Relaxed surfaces of ReRuB4 (P-6m2)

Miller indices refer to the conventional cell with roughly a = 2.9 Å, c = 7.3 Å. A slab's termination, or an adsorbate's site, needn't be the most stable one. Unless it was free, the lattice is the bulk crystal's, which may come from another functional.

A (10-10) slab (20 B, 5 Re and 5 Ru atoms), relaxed in r2SCAN with the first 12 atoms held:
30
Lattice="2.9052 0 0 0 7.3503 0 0 0 25.4227" pbc="T T F"
B 1.453 1.475 10.615
Ru 1.453 3.675 10.615
B 1.453 5.875 10.615
Re 1.453 0 12.292
B 1.453 2.21 12.292
B 1.453 5.14 12.292
B 0 1.475 13.131
Ru 0 3.675 13.131
B 0 5.875 13.131
Re 0 0 14.808
B 0 2.21 14.808
B 0 5.14 14.808
Re 1.453 0 7.367
B 1.453 2.201 7.382
B 1.453 5.149 7.382
B 0 1.488 8.008
B 0 5.863 8.008
Ru 0 3.675 8.115
Re 0 0 9.764
B 0 2.208 9.769
B 0 5.142 9.769
B 1.453 1.495 15.642
Ru 1.453 3.675 15.607
B 1.453 5.855 15.642
Re 1.453 0 17.283
B 1.453 2.201 17.422
B 1.453 5.149 17.422
B 0 1.492 17.989
Ru 0 3.675 17.984
B 0 5.858 17.989

A (10-11) slab (20 B, 5 Re and 5 Ru atoms), relaxed in r2SCAN with the first 11 atoms held:
30
Lattice="2.9052 0 0 1.4526 7.769 0 0 0 26.0285" pbc="T T F"
B 1.453 0.19 11.072
B 1.453 6.992 11.627
B 1.453 2.962 12.021
Ru 2.905 1.304 12.34
Re 1.453 5.053 12.737
B 2.905 3.386 13.052
B 1.453 7.144 13.452
B 2.905 6.177 14.008
B 2.905 2.147 14.401
Ru 1.453 0.489 14.72
Re 2.905 4.238 15.117
B 1.453 4.454 7.404
Ru 2.905 2.963 7.721
Re 1.453 6.656 8.07
B 2.905 5.05 8.153
B 2.905 0.989 8.672
B 1.453 0.065 9.206
B 2.905 3.761 9.634
Ru 1.453 2.099 10
Re 2.905 5.876 10.34
B 1.453 4.194 10.66
B 1.453 2.547 15.445
B 2.905 6.355 15.819
B 1.453 5.406 16.382
B 1.453 1.333 16.952
Ru 1.453 7.484 16.998
Re 1.453 3.465 17.456
B 2.905 1.825 17.689
B 1.453 5.594 18.208
B 2.905 4.88 18.392

A (20-21) slab (36 B, 9 Re and 9 Ru atoms), relaxed in r2SCAN with the first 20 atoms held:
54
Lattice="2.9052 0 0 1.4526 14.9143 0 0 0 25.8881" pbc="T T F"
B 2.905 11.746 10.98
B 1.453 7.992 11.188
Re 2.905 13.924 11.353
Ru 1.453 10.16 11.559
B 1.453 1.188 11.726
B 1.453 12.328 11.931
B 1.453 4.076 12.22
B 2.905 0.322 12.428
Re 1.453 6.255 12.593
Ru 2.905 2.491 12.799
B 1.453 8.433 12.966
B 2.905 4.659 13.171
B 1.453 11.321 13.46
B 2.905 7.567 13.668
Re 1.453 13.499 13.833
Ru 2.905 9.736 14.039
B 2.905 0.763 14.205
B 2.905 11.904 14.41
B 2.905 3.652 14.7
B 2.905 14.812 14.908
B 1.453 4.785 7.429
Re 1.453 7.124 7.743
B 2.905 5.536 7.934
Ru 2.905 3.391 8.011
B 1.453 9.25 8.094
B 1.453 12.178 8.588
B 2.905 8.45 8.668
Re 1.453 14.301 8.994
Ru 2.905 10.585 9.087
B 2.905 1.586 9.208
B 2.905 12.743 9.376
B 2.905 4.486 9.741
B 1.453 0.767 9.891
Re 2.905 6.694 10.096
Ru 1.453 2.898 10.367
B 2.905 8.863 10.477
B 1.453 5.083 10.672
Re 2.905 5.831 15.079
Ru 1.453 2.072 15.246
B 2.905 8.032 15.43
B 1.453 4.222 15.66
B 1.453 7.193 16.143
B 2.905 10.897 16.058
Re 2.905 13.091 16.296
Ru 1.453 9.34 16.409
B 1.453 0.329 16.779
B 1.453 11.481 16.761
B 1.453 14.442 17.225
B 1.453 3.263 17.341
Re 1.453 5.443 17.498
Ru 2.905 1.681 17.587
B 1.453 7.664 17.919
B 2.905 3.874 17.973
B 2.905 6.992 18.217

A (21-30) slab (44 B, 11 Re and 11 Ru atoms), relaxed in r2SCAN with the first 24 atoms held:
66
Lattice="7.3503 0 0 0 7.6865 0 0 0 24.3466" pbc="T T F"
B 1.475 4.941 10.43
Ru 3.675 4.941 10.43
B 5.875 4.941 10.43
Re 0 1.647 11.064
B 2.21 1.647 11.064
B 5.14 1.647 11.064
B 1.475 0 11.381
Ru 3.675 0 11.381
B 5.875 0 11.381
Re 0 4.392 12.015
B 2.21 4.392 12.015
B 5.14 4.392 12.015
B 1.475 2.745 12.332
Ru 3.675 2.745 12.332
B 5.875 2.745 12.332
Re 0 7.138 12.966
B 2.21 7.138 12.966
B 5.14 7.138 12.966
B 1.475 5.49 13.283
Ru 3.675 5.49 13.283
B 5.875 5.49 13.283
Re 0 2.196 13.917
B 2.21 2.196 13.917
B 5.14 2.196 13.917
B 2.181 6.002 7.315
B 5.169 6.002 7.315
Re 0 5.978 7.412
B 1.538 4.48 7.662
B 5.812 4.48 7.662
Ru 3.675 4.55 7.74
Re 0 1.073 8.32
B 2.201 1.085 8.338
B 5.15 1.085 8.338
B 1.499 7.176 8.425
B 5.852 7.176 8.425
Ru 3.675 7.193 8.534
Re 0 3.849 9.133
B 2.218 3.83 9.148
B 5.132 3.83 9.148
B 1.476 2.223 9.458
Ru 3.675 2.193 9.478
B 5.875 2.223 9.458
Re 0 6.609 10.1
B 2.207 6.597 10.096
B 5.144 6.597 10.096
B 1.494 0.551 14.233
Ru 3.675 0.561 14.211
B 5.856 0.551 14.233
B 2.216 4.927 14.881
B 5.134 4.927 14.881
Re 0 4.957 14.864
B 1.489 3.324 15.202
Ru 3.675 3.33 15.19
B 5.861 3.324 15.202
Re 0 0.028 15.794
B 2.202 7.663 15.917
B 5.148 7.663 15.917
B 1.506 6.092 15.966
Ru 3.675 6.093 15.976
B 5.844 6.092 15.966
Re 0 2.649 16.646
B 2.177 2.724 16.722
B 5.173 2.724 16.722
Ru 3.675 1.198 16.856
B 1.529 1.176 16.96
B 5.821 1.176 16.96
